Relaxed structures: BaVF6

In BaVF6, every F atom was replaced by H, Cl or Br. Each began in the structure of BaVF6, and the atoms and the lattice relaxed within its symmetry.

BaVF6 (R-3), spin-polarized, relaxed in PBEsol (VASP):
{"group": "R-3", "cell": {"a": 7.347, "c": 7.084}, "sites": [["Ba", "3a", 0, 0, 0], ["F", "18f", 0.1005, 0.5415, 0.3221], ["V", "3b", 0, 0, 0.5]]}

BaVCl6 (R-3), spin-polarized, relaxed in GAM (VASP):
{"group": "R-3", "cell": {"a": 9.347, "c": 8.274}, "sites": [["Ba", "3a", 0, 0, 0], ["Cl", "18f", 0.073, 0.2276, 0.6661], ["V", "3b", 0, 0, 0.5]]}

BaVBr6 (R-3), spin-polarized, unstable to distortion according to a learned potential, relaxed in GAM (VASP) (doubtful: it relaxed to a cell whose proportions differ from the given one's by over 8%):
{"group": "R-3", "cell": {"a": 10.551, "c": 8.339}, "sites": [["Ba", "3a", 0, 0, 0], ["Br", "18f", 0.0441, 0.2128, 0.6777], ["V", "3b", 0, 0, 0.5]]}
